Relaxed point defects in ZrTeRu (F-43m)

Each is one defect in a periodic cell, named by the atoms that it adds and removes. Nearby atoms may have rearranged, and its site needn't be the most stable one. Unless it was free, the lattice is the bulk crystal's, which may come from another functional.

One Zr vacancy (Ru16Te16Zr15, charge -2, atomic moments summing to 1.8 μB), loosely relaxed in r2SCAN+rVV10:
47
Lattice="-6.2724 6.2724 -6.2724 6.2724 6.2724 -6.2724 -6.2724 -6.2724 -6.2724" pbc="T T T"
Ru -4.707 4.7 -14.117
Zr -3.133 3.131 -12.561
Te -9.473 0.005 -12.543
Te -3.108 0.005 -12.543
Zr -9.409 3.133 -12.521
Te -6.273 3.14 -12.548
Te -3.135 6.272 -12.547
Ru -4.71 1.57 -10.976
Ru -7.83 4.711 -10.985
Ru -1.572 4.703 -10.982
Ru -10.871 1.659 -10.883
Te 0.004 0.005 -9.482
Te -9.415 -3.127 -9.416
Te -3.141 -3.138 -9.405
Zr -9.41 0.027 -9.414
Te -6.274 -0.002 -9.407
Zr -3.132 -0.012 -9.416
Zr -6.269 3.14 -9.408
Te -3.13 3.134 -9.413
Zr 0.026 3.133 -9.414
Zr -3.139 6.262 -9.404
Te -0.002 6.272 -9.41
Zr -0.012 9.415 -9.416
Ru -4.686 4.679 -7.871
Ru 4.647 7.864 -7.892
Ru -4.705 -1.571 -7.846
Ru -7.831 1.564 -7.835
Ru -1.572 1.567 -7.843
Ru 1.56 4.715 -7.831
Ru -1.564 7.837 -7.847
Te -6.27 -3.215 -6.27
Zr -6.271 -0.018 -6.273
Te -3.136 0 -6.275
Zr 0.002 0.002 -6.29
Zr -3.139 3.144 -6.285
Te -0.001 3.138 -6.275
Zr 3.138 3.142 -6.268
Te -6.269 3.16 -6.271
Zr -0.012 6.274 -6.273
Ru -4.703 1.567 -4.707
Ru 1.571 1.57 -4.709
Ru -1.564 4.701 -4.713
Ru 4.659 4.67 -4.69
Te -3.113 -3.11 -3.114
Zr -3.135 0.009 -3.134
Te 0.003 0.005 -3.112
Zr -0.014 3.131 -3.133

One Zr vacancy (Ru16Te16Zr15, charge +1, atomic moments summing to 0.9 μB), relaxed in r2SCAN+rVV10:
47
Lattice="-6.2724 6.2724 -6.2724 6.2724 6.2724 -6.2724 -6.2724 -6.2724 -6.2724" pbc="T T T"
Ru -4.68 4.682 -14.124
Zr -9.418 3.125 -12.562
Zr -6.283 0.005 -12.544
Te -3.172 0.003 -12.544
Te -6.272 3.142 -12.547
Zr -3.122 3.121 -12.521
Te -3.134 6.272 -12.544
Ru -10.983 1.538 -11.01
Ru -4.706 1.591 -10.957
Ru -1.592 4.696 -10.955
Ru -4.681 7.862 -10.972
Te -9.369 -3.174 -9.369
Zr -6.246 -3.151 -9.392
Te -3.096 -3.093 -9.45
Zr -9.418 -0.014 -9.423
Te -6.273 0 -9.405
Zr -3.122 0.027 -9.426
Te 0 0.002 -9.412
Zr -0.011 3.126 -9.422
Zr -6.312 3.15 -9.397
Te -3.174 3.18 -9.368
Zr 3.147 6.239 -9.396
Zr -3.149 6.303 -9.393
Te -0.001 6.275 -9.409
Zr 0.027 9.427 -9.426
Ru -4.68 -1.576 -7.866
Ru -7.852 1.569 -7.853
Ru -1.592 1.593 -7.852
Ru 1.56 4.696 -7.851
Ru -1.567 7.861 -7.864
Ru -4.774 4.769 -7.779
Ru 4.742 7.757 -7.789
Te -6.272 -3.137 -6.274
Zr -6.269 -0.012 -6.271
Te -3.134 0.003 -6.276
Zr 0.003 0.005 -6.288
Te -6.27 3.103 -6.272
Te -0.001 3.139 -6.273
Zr 3.147 3.153 -6.309
Te -3.127 6.273 -6.275
Zr -3.149 3.155 -6.245
Ru 4.743 4.76 -4.791
Ru -1.579 -1.577 -4.707
Ru -4.681 1.575 -4.686
Ru -1.566 4.684 -4.687
Te -3.163 -3.161 -3.166
Te 0.003 0.002 -3.172

One Zr vacancy (Ru16Te16Zr15, charge -1, atomic moments summing to 2.7 μB), relaxed in r2SCAN+rVV10:
47
Lattice="-6.2724 6.2724 -6.2724 6.2724 6.2724 -6.2724 -6.2724 -6.2724 -6.2724" pbc="T T T"
Ru -4.695 4.698 -14.114
Te -9.429 0.002 -12.545
Te -3.115 0.003 -12.545
Te -6.272 3.139 -12.545
Zr -3.128 3.127 -12.547
Te -3.136 6.275 -12.545
Ru -10.965 1.577 -10.971
Ru -4.71 1.574 -10.974
Ru -1.576 4.707 -10.972
Ru -4.696 7.848 -10.981
Te -9.399 -3.143 -9.4
Te -3.126 -3.125 -9.418
Zr -9.416 0.001 -9.42
Te -6.272 0.003 -9.408
Zr -3.128 0.001 -9.42
Te 0 0.002 -9.426
Zr -6.275 3.145 -9.403
Te -3.145 3.146 -9.401
Zr -0.003 3.13 -9.418
Zr -3.144 6.273 -9.401
Te 0.001 6.275 -9.409
Zr 0.003 9.417 -9.418
Ru -4.695 -1.566 -7.85
Ru -4.692 4.696 -7.852
Ru -7.849 1.567 -7.85
Ru -1.576 1.576 -7.841
Ru 1.563 4.7 -7.848
Ru -1.562 7.846 -7.848
Te -6.272 -3.15 -6.273
Zr -3.144 -3.145 -6.274
Zr -6.272 0.001 -6.275
Te -3.136 0.002 -6.272
Zr 0.001 0.001 -6.275
Zr -3.144 3.147 -6.275
Te 0.001 3.139 -6.273
Zr 3.145 3.147 -6.274
Te -6.272 3.155 -6.273
Zr 0.001 6.274 -6.274
Ru -1.576 -1.574 -4.708
Ru -4.695 1.566 -4.7
Ru -1.562 4.7 -4.701
Ru 4.694 4.697 -4.699
Te -3.146 -3.143 -3.146
Zr -3.128 0.002 -3.128
Te 0.001 0.002 -3.12
Zr 0.004 3.13 -3.131
Ru -1.578 1.577 -1.579

One Te vacancy (Ru16Te15Zr16, charge -4), relaxed in r2SCAN+rVV10:
47
Lattice="-6.2724 6.2724 -6.2724 6.2724 6.2724 -6.2724 -6.2724 -6.2724 -6.2724" pbc="T T T"
Te -6.285 6.258 -15.674
Ru -7.852 1.583 -14.104
Ru -4.703 4.698 -14.119
Zr -3.135 9.408 -12.785
Te -3.127 6.28 -12.552
Te -0.008 9.402 -12.55
Zr -0.014 12.528 -12.551
Te -9.414 0.009 -12.543
Zr -6.285 0.015 -12.547
Te -6.279 3.143 -12.544
Zr -3.136 3.135 -12.547
Ru 1.47 1.475 -11.02
Ru -4.694 1.571 -10.982
Ru -1.578 4.697 -10.98
Ru -1.58 10.961 -10.997
Te -6.262 -0.013 -9.42
Zr -3.135 -0.007 -9.415
Zr -9.408 0.08 -9.412
Zr -6.353 3.137 -9.413
Te -3.139 3.137 -9.411
Zr 0.069 3.135 -9.414
Zr -3.136 6.279 -9.413
Te -0.01 6.29 -9.421
Zr -0.008 9.409 -9.413
Ru -4.689 -1.585 -7.83
Ru -7.745 1.475 -7.802
Ru -1.58 1.573 -7.846
Ru -4.695 4.698 -7.846
Ru 1.473 4.795 -7.805
Te -6.265 -3.141 -6.272
Zr -6.258 -0.018 -6.275
Te -3.13 -0.004 -6.271
Zr 0.015 0.018 -6.282
Zr -3.136 3.136 -6.279
Te 0.009 3.143 -6.278
Te 3.13 6.266 -6.28
Zr -3.137 -3.136 -6.045
Ru -1.474 -1.475 -4.754
Ru -4.704 1.573 -4.71
Ru 1.583 1.582 -4.727
Ru -1.567 4.697 -4.71
Zr -3.134 -0.08 -3.142
Te 0.012 0.018 -3.132
Te -3.135 3.137 -3.139
Zr 0.011 3.136 -3.143
Te 3.137 3.137 -3.14
Ru -1.567 1.572 -1.573

One Te vacancy (Ru16Te15Zr16, charge -3, atomic moments summing to 0.7 μB), relaxed in r2SCAN+rVV10:
47
Lattice="-6.2724 6.2724 -6.2724 6.2724 6.2724 -6.2724 -6.2724 -6.2724 -6.2724" pbc="T T T"
Te -6.274 6.268 -15.666
Ru -7.836 1.57 -14.111
Ru -4.69 4.707 -14.129
Zr -3.128 9.401 -12.705
Te -6.268 3.135 -12.552
Zr -3.139 3.126 -12.556
Zr -6.261 6.282 -12.556
Te -3.132 6.278 -12.55
Te -9.404 0.018 -12.533
Ru -7.836 -1.564 -10.979
Ru 1.469 1.533 -11.008
Ru -4.694 1.555 -10.996
Ru -1.596 4.695 -10.976
Ru -7.75 4.776 -11.042
Ru -4.689 7.851 -10.989
Ru -1.567 10.97 -10.991
Te -6.265 -0.005 -9.417
Zr -3.139 -0.008 -9.423
Zr -9.402 0.132 -9.406
Zr -6.356 3.138 -9.412
Te -3.179 3.137 -9.412
Zr -0.04 3.134 -9.415
Zr -3.137 6.279 -9.404
Te 0.001 6.279 -9.432
Te -3.128 9.41 -9.41
Zr 0.009 9.408 -9.413
Ru -1.596 1.574 -7.853
Ru -4.69 -1.58 -7.838
Ru -7.75 1.498 -7.782
Ru -4.694 4.715 -7.833
Ru 1.474 4.736 -7.821
Zr -6.264 -6.264 -6.265
Te -6.272 -3.121 -6.279
Zr -6.261 -0.01 -6.271
Te -3.132 -0.003 -6.271
Te -6.266 3.14 -6.269
Zr -3.138 3.146 -6.272
Te 0.002 3.121 -6.272
Zr 0.014 6.26 -6.292
Te 3.141 6.256 -6.292
Zr -3.129 -3.129 -6.115
Ru -4.691 1.564 -4.7
Zr -3.127 -0.128 -3.148
Te 0.009 0.009 -3.135
Te -3.128 3.139 -3.14
Zr 0.011 3.137 -3.142
Ru -1.566 1.562 -1.579

One interstitial Zr atom (Ru16Te16Zr17, charge +1, atomic moments summing to 0.7 μB), relaxed in r2SCAN+rVV10:
49
Lattice="-6.2724 6.2724 -6.2724 6.2724 6.2724 -6.2724 -6.2724 -6.2724 -6.2724" pbc="T T T"
Te -6.22 6.216 -15.624
Ru -1.568 1.567 -14.106
Ru -4.715 4.705 -14.124
Zr -3.215 3.211 -12.627
Te -9.392 0.008 -12.536
Zr -9.404 3.134 -12.548
Te -6.287 3.126 -12.536
Zr -6.271 6.267 -12.542
Te -3.129 6.288 -12.537
Zr -3.134 9.4 -12.547
Te -0.01 9.392 -12.534
Ru -1.569 -1.562 -10.976
Ru -4.692 1.565 -10.978
Zr -1.557 1.574 -10.967
Ru 1.559 1.565 -10.979
Ru -7.839 4.699 -10.981
Ru -1.569 4.693 -10.981
Ru -4.705 7.837 -10.979
Zr -9.403 -0.004 -9.41
Te -6.289 0.009 -9.419
Te -9.388 3.127 -9.417
Zr -6.274 3.135 -9.41
Te -3.184 3.19 -9.355
Zr -3.138 6.275 -9.409
Te -0.008 6.29 -9.418
Te -3.127 9.388 -9.419
Zr 0 9.398 -9.409
Zr -3.215 -0.083 -9.332
Zr 0.087 3.217 -9.326
Ru -1.569 1.563 -7.85
Ru -4.691 4.694 -7.852
Ru -4.717 -1.58 -7.838
Ru -7.839 1.563 -7.845
Ru 1.591 4.715 -7.83
Ru -1.567 7.838 -7.842
Zr -6.191 6.191 -6.353
Te -6.222 -3.082 -6.328
Zr -6.273 0.002 -6.277
Te -3.128 0.008 -6.255
Zr -3.138 3.136 -6.271
Te -0.008 3.126 -6.255
Te 3.091 6.219 -6.326
Zr 0 6.27 -6.275
Ru -4.705 1.565 -4.708
Ru -1.568 4.702 -4.707
Te -0.011 0.01 -3.154
Te -3.126 3.125 -3.155
Zr -3.135 -0.003 -3.144
Zr 0 3.136 -3.145

One interstitial Te atom (Ru16Te17Zr16, charge -2), loosely relaxed in r2SCAN+rVV10:
49
Lattice="-6.2724 6.2724 -6.2724 6.2724 6.2724 -6.2724 -6.2724 -6.2724 -6.2724" pbc="T T T"
Te -6.178 6.11 -15.534
Ru -7.839 1.565 -14.077
Ru -4.705 4.659 -14.072
Zr -3.083 3.182 -12.619
Te -3.14 6.28 -12.556
Zr -3.127 9.35 -12.561
Te -9.432 0.027 -12.517
Zr -6.27 0.003 -12.538
Zr -9.406 3.127 -12.534
Te -6.243 3.109 -12.521
Zr -6.28 6.254 -12.496
Ru -7.84 -1.533 -10.976
Ru -4.695 1.532 -11.007
Ru -7.837 4.66 -10.978
Ru -1.559 4.826 -10.983
Ru -4.707 7.834 -10.982
Ru -1.574 10.838 -10.972
Te -1.581 1.578 -10.947
Zr -3.093 -0.095 -9.368
Zr -9.407 0.01 -9.42
Te -6.245 0.018 -9.432
Zr -6.262 3.12 -9.424
Zr -0.039 3.214 -9.357
Te -6.265 6.258 -9.418
Zr -3.127 6.33 -9.392
Te 0.007 6.288 -9.398
Zr -0.006 9.347 -9.393
Te -3.145 9.388 -9.395
Te -3.229 3.314 -9.24
Ru -4.714 -1.537 -7.871
Ru -7.837 1.566 -7.89
Ru 1.581 4.67 -7.87
Ru -4.71 4.759 -7.784
Ru -1.565 1.565 -7.733
Te -6.187 -2.994 -6.417
Te 3.062 6.122 -6.419
Te -3.138 -0.008 -6.268
Zr -6.278 0.053 -6.29
Te -6.265 3.131 -6.285
Te 0.004 3.142 -6.264
Zr 6.215 6.229 -6.328
Zr -3.126 3.151 -6.219
Ru -4.71 -4.689 -4.713
Ru -4.701 1.565 -4.711
Te -3.156 -3.155 -3.156
Zr -3.127 -0.018 -3.193
Zr -0.007 3.148 -3.192
Te -3.142 3.148 -3.15
Ru -1.569 1.567 -1.704

One interstitial Te atom (Ru16Te17Zr16, charge +1, atomic moments summing to 0.8 μB), loosely relaxed in r2SCAN+rVV10:
49
Lattice="-6.2724 6.2724 -6.2724 6.2724 6.2724 -6.2724 -6.2724 -6.2724 -6.2724" pbc="T T T"
Ru -4.716 7.773 -17.171
Te -3.128 3.128 -15.659
Zr -3.132 6.265 -15.673
Te -6.192 6.093 -15.46
Ru -7.87 1.577 -14.086
Ru -1.57 1.599 -14.031
Ru -4.669 4.635 -14.041
Zr -3.142 9.375 -12.553
Te -9.432 0.006 -12.521
Te -6.308 3.127 -12.524
Zr -3.178 3.176 -12.499
Te -3.143 6.288 -12.538
Te -1.194 1.505 -11.199
Ru -4.74 1.569 -10.99
Ru 1.586 7.835 -10.958
Ru -1.589 10.908 -11.004
Ru -1.605 4.785 -10.943
Te -3.138 -3.136 -9.407
Te -6.283 0.028 -9.436
Zr -3.117 0.022 -9.442
Zr -6.293 3.134 -9.42
Te 3.109 3.122 -9.414
Te -3.194 3.181 -9.365
Zr -3.143 6.281 -9.403
Te -0.007 6.29 -9.406
Zr -0.006 9.357 -9.389
Zr -0.026 3.204 -9.332
Ru -4.623 -1.449 -7.966
Ru -7.853 1.57 -7.853
Ru -4.66 4.654 -7.881
Ru 1.551 4.687 -7.866
Ru -1.564 1.577 -7.816
Te -6.187 -2.784 -6.497
Zr -6.201 6.014 -6.374
Zr -3.177 -3.14 -6.259
Te -3.129 0.007 -6.277
Zr -6.277 0.09 -6.289
Te -6.267 3.075 -6.268
Zr -3.122 3.127 -6.266
Te -0.004 3.132 -6.263
Te 2.969 6.171 -6.349
Zr -0.057 6.272 -6.278
Zr -0.009 -0.01 -6.203
Ru -1.597 -1.572 -4.696
Ru 1.549 1.57 -4.694
Ru -1.578 4.697 -4.704
Zr 0.001 3.16 -3.185
Zr -3.132 0.008 -3.137
Te -0.017 0.021 -3.12

One interstitial Te atom (Ru16Te17Zr16, charge -1, atomic moments summing to 0.8 μB), loosely relaxed in r2SCAN+rVV10:
49
Lattice="-6.2724 6.2724 -6.2724 6.2724 6.2724 -6.2724 -6.2724 -6.2724 -6.2724" pbc="T T T"
Te -6.169 6.121 -15.543
Ru -7.839 1.565 -14.079
Ru -4.691 4.67 -14.085
Zr -3.08 3.187 -12.619
Te -3.138 6.283 -12.553
Zr -3.133 9.355 -12.559
Te -9.439 0.024 -12.519
Zr -6.271 0.005 -12.538
Zr -9.402 3.126 -12.536
Te -6.236 3.111 -12.521
Zr -6.274 6.258 -12.501
Ru -7.837 -1.534 -10.979
Ru -4.624 1.555 -10.989
Te -1.582 1.573 -10.95
Ru 1.494 1.571 -10.98
Ru -7.839 4.662 -10.98
Ru -1.556 4.827 -10.987
Ru -4.705 7.835 -10.98
Ru -1.577 10.841 -10.979
Zr -3.087 -0.09 -9.356
Zr -9.399 0.007 -9.419
Te -6.235 0.022 -9.432
Zr -6.277 3.125 -9.42
Te 3.105 3.113 -9.431
Zr -0.043 3.211 -9.353
Te -6.27 6.262 -9.421
Zr -3.132 6.322 -9.398
Te 0.004 6.289 -9.401
Te -3.14 9.387 -9.398
Zr -0.003 9.355 -9.398
Te -3.237 3.299 -9.253
Ru -4.7 -1.548 -7.864
Ru -7.838 1.565 -7.885
Ru 1.567 4.678 -7.864
Ru -4.723 4.743 -7.802
Ru -1.563 1.563 -7.725
Te -6.179 -3.003 -6.41
Te 3.05 6.13 -6.415
Zr -6.272 0.045 -6.288
Te -3.136 -0.007 -6.263
Te -6.268 3.126 -6.282
Te 0.003 3.141 -6.261
Zr -3.131 3.146 -6.226
Ru -4.702 1.566 -4.709
Zr -3.132 -0.015 -3.188
Te -3.139 3.146 -3.154
Zr -0.004 3.146 -3.186
Ru -1.57 1.568 -1.701
Zr -0.057 -0.049 -0.057

Zr in place of one Ru atom (Ru15Te16Zr17, charge +2, atomic moments summing to 1.3 μB), loosely relaxed in r2SCAN+rVV10:
48
Lattice="-6.2724 6.2724 -6.2724 6.2724 6.2724 -6.2724 -6.2724 -6.2724 -6.2724" pbc="T T T"
Zr -3.142 6.244 -15.656
Te -6.318 6.192 -15.595
Ru -7.85 1.572 -14.112
Ru -4.686 4.677 -14.089
Ru -1.593 7.817 -14.121
Te -9.455 0.014 -12.524
Zr -6.29 0.011 -12.533
Te -3.139 0.006 -12.517
Te -6.272 3.129 -12.535
Zr -3.156 3.121 -12.53
Zr -6.276 6.257 -12.514
Te -3.14 6.262 -12.531
Te -0.003 9.327 -12.541
Zr -3.139 9.397 -12.545
Zr 1.151 1.716 -11.135
Ru -7.863 -1.565 -10.955
Ru -4.711 1.574 -10.984
Ru -1.548 4.696 -10.955
Ru -4.697 7.819 -10.971
Ru 1.574 7.832 -10.958
Ru -1.58 10.897 -10.996
Te -6.284 0.025 -9.432
Zr -3.127 0.006 -9.416
Zr -6.291 3.123 -9.421
Te -3.14 3.111 -9.412
Te 3.087 3.114 -9.423
Zr -3.128 6.24 -9.406
Te -6.265 6.269 -9.435
Te 0.008 6.298 -9.403
Zr 3.146 6.268 -9.376
Te -3.141 9.395 -9.424
Zr -0.003 9.376 -9.394
Te 3.133 9.395 -9.396
Zr -0.082 3.283 -9.135
Ru -4.648 -1.478 -7.935
Ru -4.728 4.632 -7.88
Ru -1.582 1.584 -7.762
Ru 1.547 4.741 -7.771
Te -6.362 -2.88 -6.521
Zr -3.084 -3.054 -6.356
Zr -6.353 5.997 -6.424
Te -3.142 0.017 -6.256
Zr -6.266 0.058 -6.285
Zr -3.14 3.134 -6.26
Te -0.002 3.134 -6.191
Ru -1.578 -1.571 -4.711
Zr 0.009 3.147 -3.194
Ru -1.544 1.545 -1.56

Zr in place of one Ru atom (Ru15Te16Zr17, charge -2), loosely relaxed in r2SCAN+rVV10:
48
Lattice="-6.2724 6.2724 -6.2724 6.2724 6.2724 -6.2724 -6.2724 -6.2724 -6.2724" pbc="T T T"
Zr -6.281 3.135 -15.677
Te -6.263 6.271 -15.702
Zr -3.121 6.237 -15.597
Ru -4.707 4.675 -14.078
Ru -1.548 7.855 -14.081
Zr -9.304 3.214 -12.607
Te -0.06 3.21 -12.578
Zr -6.274 6.265 -12.55
Te -3.151 0.009 -12.536
Te -6.258 3.126 -12.535
Zr -3.15 3.14 -12.544
Te -3.139 6.279 -12.534
Ru -4.703 1.567 -10.972
Ru -7.802 4.741 -10.988
Ru -1.602 4.742 -10.971
Ru -4.703 7.838 -10.977
Ru -1.609 10.933 -10.993
Zr -6.281 -3.133 -9.41
Te -6.285 0.013 -9.416
Zr -3.132 -0.011 -9.403
Zr -6.275 3.146 -9.4
Te -3.123 3.125 -9.415
Zr -3.126 6.266 -9.41
Te 0.018 6.267 -9.417
Te 3.121 9.412 -9.414
Zr -0.015 3.163 -9.322
Ru -4.713 -1.525 -7.885
Ru -4.692 4.661 -7.88
Ru -1.515 7.83 -7.885
Ru 4.655 7.846 -7.88
Ru -1.59 1.55 -7.805
Ru 1.572 4.727 -7.808
Zr -6.28 0.023 -6.28
Te -3.146 0.003 -6.264
Te -6.261 3.133 -6.265
Zr -3.127 3.111 -6.277
Te 0.004 3.129 -6.26
Zr 3.139 3.138 -6.283
Te -3.066 6.206 -6.305
Zr 6.171 6.196 -6.315
Zr 0.018 6.265 -6.273
Zr -4.711 -4.711 -4.827
Ru -4.703 1.566 -4.708
Ru -1.532 4.661 -4.698
Te -3.149 -3.139 -3.166
Zr -3.125 -0.005 -3.129
Te 0.004 0.004 -3.128
Te 3.133 3.132 -3.133

Zr in place of one Ru atom (Ru15Te16Zr17, charge +1, atomic moments summing to 2 μB), loosely relaxed in r2SCAN+rVV10:
48
Lattice="-6.2724 6.2724 -6.2724 6.2724 6.2724 -6.2724 -6.2724 -6.2724 -6.2724" pbc="T T T"
Te -6.35 6.183 -15.582
Ru -4.695 4.671 -14.083
Ru -1.564 7.826 -14.102
Zr -9.346 3.193 -12.603
Zr -0.013 6.296 -12.551
Zr -6.278 0.006 -12.54
Te -3.154 0.013 -12.533
Te -6.27 3.131 -12.537
Zr -3.16 3.141 -12.549
Te -3.155 6.283 -12.537
Te -0.006 9.379 -12.541
Ru -4.711 1.568 -10.978
Zr 1.411 1.56 -10.985
Ru -1.604 4.752 -10.962
Ru 1.556 7.84 -10.979
Ru -1.607 10.931 -10.997
Zr -9.346 -0.058 -9.352
Te -6.271 0.009 -9.415
Zr -3.161 -0.003 -9.405
Zr -6.278 3.131 -9.414
Te -3.147 3.127 -9.419
Te 3.134 3.155 -9.39
Zr -3.145 6.267 -9.415
Te -0.006 6.307 -9.413
Zr 3.127 6.276 -9.404
Zr -0.013 9.388 -9.406
Te 3.118 9.402 -9.416
Zr -0.075 3.275 -9.269
Ru -4.694 -1.537 -7.875
Ru -4.738 4.662 -7.885
Ru -1.56 7.856 -7.856
Ru -1.604 1.584 -7.793
Ru 1.532 4.743 -7.802
Te -6.351 -3.037 -6.364
Zr -6.364 6.13 -6.417
Te -3.155 0.008 -6.263
Zr -3.146 3.131 -6.279
Zr 3.127 3.142 -6.269
Te -3.129 6.249 -6.296
Zr -0.013 -0.005 -6.25
Te -0.006 3.133 -6.239
Ru -1.563 -1.558 -4.721
Ru 1.556 1.567 -4.706
Ru -1.561 4.69 -4.69
Te -0.006 0.005 -3.168
Zr -0.014 3.141 -3.158
Te 3.118 3.13 -3.143
Ru -1.607 1.547 -1.616

Zr in place of one Ru atom (Ru15Te16Zr17, charge -1, atomic moments summing to 0.7 μB), loosely relaxed in r2SCAN+rVV10:
48
Lattice="-6.2724 6.2724 -6.2724 6.2724 6.2724 -6.2724 -6.2724 -6.2724 -6.2724" pbc="T T T"
Te -6.315 6.202 -15.621
Ru -4.701 4.669 -14.085
Zr -3.139 3.132 -12.551
Zr -9.375 3.163 -12.573
Te -3.132 0.006 -12.541
Te -6.27 3.129 -12.542
Zr -6.272 6.265 -12.531
Te -3.141 6.276 -12.549
Zr -3.131 9.408 -12.539
Ru -4.7 1.566 -10.982
Zr 1.516 1.588 -10.965
Ru -7.816 4.724 -10.983
Ru -1.592 4.736 -10.991
Ru -4.703 7.837 -10.981
Ru -1.594 10.941 -10.986
Zr -9.378 -0.027 -9.384
Te -6.271 0.006 -9.418
Zr -3.138 -0.004 -9.415
Zr -6.264 3.134 -9.414
Te -3.126 3.131 -9.416
Zr -0.03 3.185 -9.358
Te -6.266 6.273 -9.41
Zr -3.128 6.264 -9.427
Te 0.005 6.273 -9.413
Zr -0.003 9.391 -9.41
Ru -4.701 -1.535 -7.88
Ru -4.701 4.666 -7.881
Ru -1.54 7.839 -7.87
Ru -7.817 1.565 -7.823
Ru -1.591 1.556 -7.81
Ru 1.578 4.737 -7.808
Te -6.319 -3.072 -6.349
Zr -6.273 0.016 -6.283
Te -3.141 -0.003 -6.271
Te -6.266 3.136 -6.274
Zr -3.129 3.12 -6.283
Te 0.004 3.135 -6.273
Zr -6.295 6.239 -6.305
Te -3.094 6.224 -6.324
Zr 0.011 6.271 -6.276
Ru -4.704 1.566 -4.71
Ru -1.542 4.678 -4.707
Zr -0.003 3.138 -3.157
Te -3.098 -3.096 -3.098
Zr -3.131 0.007 -3.139
Te -3.14 3.138 -3.143
Te 3.133 3.132 -3.136
Ru -1.596 1.561 -1.607

Zr in place of one Te atom (Ru16Te15Zr17, charge +2, atomic moments summing to 1.4 μB), loosely relaxed in r2SCAN+rVV10:
48
Lattice="-6.2724 6.2724 -6.2724 6.2724 6.2724 -6.2724 -6.2724 -6.2724 -6.2724" pbc="T T T"
Zr -3.147 6.21 -15.682
Ru -4.732 4.696 -14.103
Zr -3.137 3.141 -12.551
Te -3.18 6.28 -12.555
Zr -0.051 6.308 -12.586
Zr -12.517 0.025 -12.524
Te -9.376 0.006 -12.544
Te -6.278 3.092 -12.545
Te -0.004 3.16 -12.545
Ru -1.562 -1.56 -10.974
Ru -4.68 1.552 -10.997
Ru -1.577 4.724 -11.002
Ru 1.54 7.847 -10.998
Ru -10.921 1.614 -10.935
Ru -7.878 4.642 -10.92
Te -6.278 0.004 -9.457
Zr -3.137 -0.002 -9.408
Te -0.004 0.004 -9.39
Zr -9.37 3.139 -9.412
Zr -6.142 3.137 -9.412
Te -3.109 3.138 -9.411
Zr -0.04 3.135 -9.413
Zr -3.137 6.274 -9.419
Te -0.004 6.271 -9.435
Zr 3.126 6.337 -9.416
Zr -0.009 9.409 -9.413
Te 3.126 9.41 -9.411
Ru -4.731 -1.554 -7.854
Ru -7.878 1.629 -7.907
Ru 1.626 4.656 -7.894
Ru -1.562 7.83 -7.854
Ru -7.834 -4.697 -7.836
Ru -1.577 1.546 -7.825
Ru -4.68 4.719 -7.831
Zr -3.147 -3.134 -6.339
Te -3.18 -0.006 -6.269
Zr -3.137 3.131 -6.275
Te -0.004 3.115 -6.278
Te -6.277 3.182 -6.277
Zr 0.029 6.246 -6.303
Te 3.168 6.271 -6.279
Zr -0.051 -0.038 -6.241
Zr 3.126 3.132 -6.215
Ru 1.54 1.551 -4.703
Ru -1.562 4.695 -4.72
Te -0.005 -0.001 -3.094
Zr -0.009 3.137 -3.141
Te 3.126 3.138 -3.14

Zr in place of one Te atom (Ru16Te15Zr17, charge -4, atomic moments summing to 1.4 μB), relaxed in r2SCAN+rVV10:
48
Lattice="-6.2724 6.2724 -6.2724 6.2724 6.2724 -6.2724 -6.2724 -6.2724 -6.2724" pbc="T T T"
Ru -4.712 4.69 -14.115
Zr -3.136 9.403 -12.582
Te -9.417 0.004 -12.545
Zr -6.294 0.016 -12.534
Te -6.274 3.144 -12.546
Zr -3.139 3.135 -12.549
Te -3.13 6.273 -12.547
Ru -1.56 -1.561 -10.975
Ru 1.523 1.533 -11.016
Ru -4.691 1.562 -10.988
Ru -1.588 4.71 -10.987
Zr -9.408 0.033 -9.409
Te -6.274 0.003 -9.404
Zr -3.139 0.001 -9.415
Te -0.001 0.002 -9.417
Zr -6.302 3.135 -9.414
Te -3.142 3.138 -9.411
Zr 0.018 3.136 -9.413
Zr -3.138 6.27 -9.413
Te 0.001 6.273 -9.406
Zr 0.002 9.408 -9.413
Ru -4.712 -1.566 -7.859
Ru -1.561 7.832 -7.854
Ru -7.833 -4.697 -7.837
Ru -7.791 1.515 -7.791
Ru -1.589 1.561 -7.84
Ru -4.691 4.709 -7.84
Ru 1.522 4.74 -7.81
Te -6.273 -3.141 -6.274
Zr -6.255 -0.019 -6.258
Te -3.131 0.002 -6.276
Zr 0.017 0.018 -6.296
Te -6.273 3.13 -6.276
Zr -3.138 3.137 -6.28
Te 0.001 3.143 -6.277
Te 3.128 6.271 -6.278
Zr 6.25 6.256 -6.293
Zr -3.136 -3.132 -6.245
Ru -1.518 -1.514 -4.763
Ru -4.712 1.58 -4.712
Ru 1.56 1.564 -4.697
Ru -1.561 4.695 -4.718
Zr -3.138 -3.135 -3.141
Zr -3.135 -0.033 -3.146
Te -0.002 0 -3.147
Te -3.136 3.137 -3.138
Zr 0.002 3.136 -3.142
Te 3.136 3.138 -3.14
